Relaxed structures from a DFT study of the gas-phase reaction Hf(CH3O)3Cp + cyclo[OSiH2OSiH2OSiH2] → Hf(OSiH2OSiH2OSiH2OCH3)(CH3O)2Cp; second reactant: a molecular model of a siloxane ring of three Si, surface modeled: silica

They can include metastable forms and fragments. Learned potentials proposed many of the starting structures.

A free molecule (8 C, 20 H, 1 Hf, 6 O and 3 Si atoms, singlet), relaxed in ωB97X-D3(BJ):
38
pbc="F F F"
Hf 0.085 -0.334 0.458
C 1.543 1.946 2.009
H 2.484 1.407 1.796
H 1.694 3.013 1.762
H 1.345 1.876 3.096
O 0.476 1.42 1.27
C 3.024 -1.692 0.865
H 3.407 -2.21 -0.032
H 2.744 -2.46 1.612
H 3.85 -1.094 1.291
O 1.942 -0.879 0.544
C -2.29 2.03 0.439
H -2.742 2.844 -0.146
H -3.079 1.523 1.016
H -1.525 2.428 1.115
O -1.654 1.079 -0.43
Si -1.973 1.089 -2.081
H -3.181 1.946 -2.188
H -2.3 -0.261 -2.568
O -0.822 1.849 -2.939
Si 0.81 1.876 -3.119
H 1.123 2.854 -4.181
H 1.415 2.27 -1.824
O 1.37 0.412 -3.587
Si 0.985 -0.983 -2.793
H 0.259 -1.869 -3.738
H 2.235 -1.643 -2.343
O 0.028 -0.565 -1.557
C -2.148 -1.34 1.176
H -3.067 -0.931 0.757
C -1.399 -2.412 0.63
H -1.633 -2.954 -0.286
C -0.278 -2.628 1.465
H 0.504 -3.37 1.308
C -0.331 -1.688 2.528
H 0.4 -1.586 3.33
C -1.491 -0.893 2.35
H -1.809 -0.072 2.994

The reactants' complex (8 C, 20 H, 1 Hf, 6 O and 3 Si atoms, singlet), relaxed in ωB97X-D3(BJ):
38
pbc="F F F"
Hf -0.015 0.71 -0.17
C 0.795 1.356 2.847
H -0.145 1.338 3.429
H 0.999 2.392 2.532
H 1.615 1.022 3.505
O 0.711 0.51 1.729
C 0.994 3.733 -0.874
H 1.539 3.864 -1.826
H 0.001 4.211 -0.979
H 1.551 4.272 -0.087
O 0.873 2.382 -0.556
C 0.825 -0.053 -3.149
H -0.114 -0.317 -3.669
H 1.642 -0.656 -3.583
H 1.044 1.013 -3.33
O 0.728 -0.31 -1.773
C -2.084 1.7 -1.151
H -1.966 2.4 -1.98
C -2.239 0.296 -1.26
H -2.254 -0.282 -2.184
C -2.331 -0.238 0.051
H -2.433 -1.292 0.307
C -2.248 0.839 0.97
H -2.273 0.751 2.056
C -2.091 2.036 0.23
H -1.978 3.039 0.644
O 0.749 -3.856 -0.441
Si 0.744 -4.474 1.065
H 1.969 -5.286 1.278
H -0.455 -5.332 1.248
O 0.703 -3.245 2.13
Si 0.711 -1.58 2.016
H 2.056 -1.281 2.553
H -0.491 -1.263 2.822
O 0.488 -1.403 0.332
Si 0.74 -2.318 -1.086
H 2.089 -2.269 -1.687
H -0.451 -2.406 -1.961
